Relaxed surfaces of PbLi2F6 (P-31m)

Miller indices refer to the conventional cell with roughly a = 5.0 Å, c = 4.7 Å. A slab's termination, or an adsorbate's site, needn't be the most stable one. Unless it was free, the lattice is the bulk crystal's, which may come from another functional.

A (10-10) slab (18 F, 6 Li and 3 Pb atoms), relaxed in r2SCAN+rVV10:
27
Lattice="4.6504 0 0 0 4.969 0 0 0 25.9564" pbc="T T F"
F 3.528 1.525 7.203
F 1.122 3.444 7.203
Li 2.325 0 7.388
F 1.253 0.818 8.677
Pb 0 2.485 8.652
F 3.398 4.151 8.677
Li 2.325 0 10.138
F 3.452 1.64 10.134
F 1.199 3.329 10.134
F 1.217 0.845 11.518
Li 2.325 2.485 11.535
F 3.434 4.124 11.518
Pb 0 0 12.978
F 3.436 1.687 12.978
F 1.214 3.282 12.978
F 1.217 0.845 14.438
Li 2.325 2.485 14.422
F 3.434 4.124 14.438
Li 2.325 0 15.819
F 3.452 1.64 15.822
F 1.199 3.329 15.822
F 1.253 0.818 17.279
Pb 0 2.485 17.305
F 3.398 4.151 17.279
Li 2.325 0 18.568
F 3.528 1.525 18.753
F 1.122 3.444 18.753

A (20-21) slab (36 F, 12 Li and 6 Pb atoms), relaxed in r2SCAN+rVV10:
54
Lattice="4.969 0 0 2.4845 10.2481 0 0 0 27.8633" pbc="T T F"
F 3.292 1.976 7.23
F 1.403 4.075 8.205
F 0.777 1.076 8.577
Li 4.873 5.002 8.809
Pb 2.342 2.378 8.931
F 3.426 6.26 9.157
F 4.02 3.514 9.579
Li 7.297 10.145 9.556
F 3.183 0.635 9.866
F 6.632 8.375 10.111
F 5.773 5.558 10.448
F 1.588 2.858 10.835
Li 5.006 9.43 10.856
Pb 2.511 6.636 10.954
F 0.81 0.079 11.194
Li 4.939 3.861 11.263
F 4.184 7.791 11.478
F 3.33 4.928 11.822
F 4.121 2.29 12.161
F 5.774 9.759 12.537
Li 2.467 3.29 12.55
F 6.626 7.151 12.784
Pb 4.981 0.621 13.044
F 5.809 4.326 12.997
Li 4.972 8.127 13.294
F 1.707 1.718 13.495
F 3.336 9.133 13.816
F 4.118 6.549 14.047
F 3.262 3.715 14.368
Li 2.481 7.555 14.569
Pb 4.957 4.813 14.819
F 4.129 1.107 14.867
F 5.797 8.531 15.079
Li 2.502 2.143 15.313
F 1.68 5.922 15.326
F 0.848 3.144 15.702
F 1.639 0.505 16.042
F 3.27 7.891 16.385
Li 4.999 1.573 16.6
F 4.159 5.354 16.669
Pb 4.943 9.045 16.909
F 3.381 2.575 17.029
Li 2.448 6.252 17.007
F 6.65 10.123 17.415
F 5.791 7.306 17.752
F 1.786 4.799 17.998
F 0.949 1.919 18.284
Li 5.126 5.537 18.307
F 4.027 9.422 18.706
Pb 2.627 3.056 18.932
Li 5.065 0.432 19.054
F 4.193 4.358 19.286
F 3.566 1.358 19.658
F 1.677 3.458 20.633

A (10-11) slab (24 F, 8 Li and 4 Pb atoms), relaxed in r2SCAN+rVV10:
36
Lattice="4.969 0 0 2.4845 6.336 0 0 0 27.6965" pbc="T T F"
F 3.263 0.787 7.214
F 3.246 5.866 8.311
F 1.597 2.515 8.833
Li 2.354 4.337 8.793
Pb 2.415 0.561 8.998
F 5.674 4.938 9.294
Li 5.001 3.192 9.783
F 4.123 1.443 9.907
F 3.312 3.998 10.41
F 1.649 0.443 10.939
F 5.759 3.016 11.502
Li 4.952 1.185 11.673
F 6.617 5.759 12.004
Pb 2.492 3.882 12.327
F 3.341 2.002 12.542
Li 2.482 0.231 12.736
F 4.178 4.802 13.111
F 0.847 1.075 13.482
F 1.637 3.809 14.214
F 3.275 0.082 14.586
Li 4.971 4.653 14.961
F 4.112 2.883 15.155
Pb 4.962 1.002 15.37
F 3.321 5.462 15.692
Li 2.501 3.7 16.023
F 1.694 1.869 16.194
F 5.805 4.442 16.757
F 4.142 0.887 17.287
F 3.331 3.442 17.789
Li 2.453 1.693 17.913
F 4.264 6.282 18.403
Pb 5.039 4.324 18.698
Li 5.1 0.548 18.903
F 5.857 2.37 18.864
F 6.692 5.355 19.386
F 4.191 4.098 20.482

A (11-22) slab (42 F, 14 Li and 7 Pb atoms), relaxed in r2SCAN+rVV10:
63
Lattice="6.8057 0 0 0 8.6066 0 0 0 27.5365" pbc="T T F"
F 1.645 2.713 7.338
F 1.645 5.893 7.338
F 3.799 4.303 8.433
Pb 1.66 4.303 8.549
F 6.359 4.303 8.806
F 6.049 1.437 8.878
Li 5.097 2.982 8.854
Li 5.097 5.624 8.854
F 6.049 7.17 8.878
F 1.623 0 10.061
F 1.718 2.885 10.134
F 1.718 5.722 10.134
Pb 6.343 0 10.302
F 4.229 0 10.505
Li 2.92 1.432 10.472
Li 2.92 7.175 10.472
F 4.378 2.826 10.643
F 4.378 5.781 10.643
F 6.577 1.435 11.802
F 6.577 4.303 11.787
F 6.577 7.172 11.802
Li 1.113 2.879 11.997
Li 1.113 5.728 11.997
Pb 4.522 4.303 12.119
F 2.511 1.471 12.32
F 2.511 7.136 12.32
F 2.469 4.303 12.379
F 4.784 0 13.468
F 4.762 2.833 13.564
F 4.762 5.773 13.564
Pb 2.727 0 13.768
Li 6.13 1.424 13.768
Li 6.13 7.182 13.768
F 0.692 2.833 13.973
F 0.692 5.773 13.973
F 0.671 0 14.068
F 2.944 1.471 15.216
F 2.986 4.303 15.157
F 2.944 7.136 15.216
Pb 0.933 4.303 15.418
Li 4.342 2.879 15.539
Li 4.342 5.728 15.539
F 5.683 1.435 15.734
F 5.683 4.303 15.75
F 5.683 7.172 15.734
F 1.076 2.826 16.893
F 1.076 5.781 16.893
F 1.225 0 17.032
Li 2.534 1.432 17.065
Li 2.534 7.175 17.065
Pb 5.918 0 17.234
F 3.736 2.885 17.403
F 3.736 5.722 17.403
F 3.832 0 17.475
F 6.212 1.437 18.658
Li 0.357 2.982 18.682
F 5.901 4.303 18.73
Li 0.357 5.624 18.682
F 6.212 7.17 18.658
Pb 3.794 4.303 18.988
F 1.655 4.303 19.104
F 3.81 2.713 20.198
F 3.81 5.893 20.198

A (0001) slab (18 F, 6 Li and 3 Pb atoms), relaxed in r2SCAN+rVV10:
27
Lattice="4.969 0 0 -2.4845 4.3033 0 0 0 28.3712" pbc="T T F"
Li 2.485 1.434 7.77
F 0.792 1.417 8.269
F -1.653 2.909 8.269
F 0.861 4.281 8.269
Pb 0 0 9.543
F 1.701 0.009 10.746
F 4.111 1.469 10.746
F 1.642 2.826 10.746
Li 0 2.869 11.848
Li 2.485 1.434 11.875
F 0.842 1.463 12.971
F -1.638 2.843 12.971
F 0.797 4.301 12.971
Pb 0 0 14.186
F 1.688 0.003 15.4
F 4.123 1.461 15.4
F 1.643 2.84 15.4
Li 2.485 1.434 16.523
Li 0 2.869 16.497
F 0.843 1.478 17.625
F -1.626 2.834 17.625
F 0.783 4.294 17.625
Pb 0 0 18.828
F 1.624 0.023 20.102
F 4.138 1.395 20.102
F 1.692 2.886 20.102
Li 0 2.869 20.601

A (10-10) slab (30 F, 10 Li and 5 Pb atoms), relaxed in r2SCAN+rVV10 with the first 15 atoms held:
45
Lattice="4.6504 0 0 0 4.969 0 0 0 34.563" pbc="T T F"
F 1.215 0.846 14.443
Li 2.325 2.485 14.413
F 3.435 4.123 14.443
Li 2.325 0 15.847
F 3.435 1.639 15.817
F 1.215 3.33 15.817
F 1.215 0.793 17.282
Pb 0 2.485 17.282
F 3.435 4.176 17.282
Li 2.325 0 18.716
F 3.435 1.639 18.746
F 1.215 3.33 18.746
F 1.215 0.846 20.12
F 3.435 4.123 20.12
Li 2.325 2.485 20.15
F 3.529 1.525 7.204
F 1.121 3.444 7.204
Li 2.325 0 7.391
F 1.252 0.818 8.679
Pb 0 2.485 8.653
F 3.398 4.151 8.679
Li 2.325 0 10.14
F 3.452 1.64 10.135
F 1.199 3.329 10.135
F 1.217 0.845 11.521
Li 2.325 2.485 11.536
F 3.434 4.125 11.521
Pb 0 0 12.982
F 3.437 1.688 12.978
F 1.214 3.281 12.978
Pb 0 0 21.581
F 3.437 1.688 21.585
F 1.214 3.281 21.585
F 1.217 0.845 23.042
Li 2.325 2.485 23.027
F 3.434 4.125 23.042
Li 2.325 0 24.423
F 3.452 1.64 24.428
F 1.199 3.329 24.428
F 1.252 0.818 25.884
Pb 0 2.485 25.91
F 3.398 4.151 25.884
Li 2.325 0 27.172
F 3.529 1.525 27.359
F 1.121 3.444 27.359
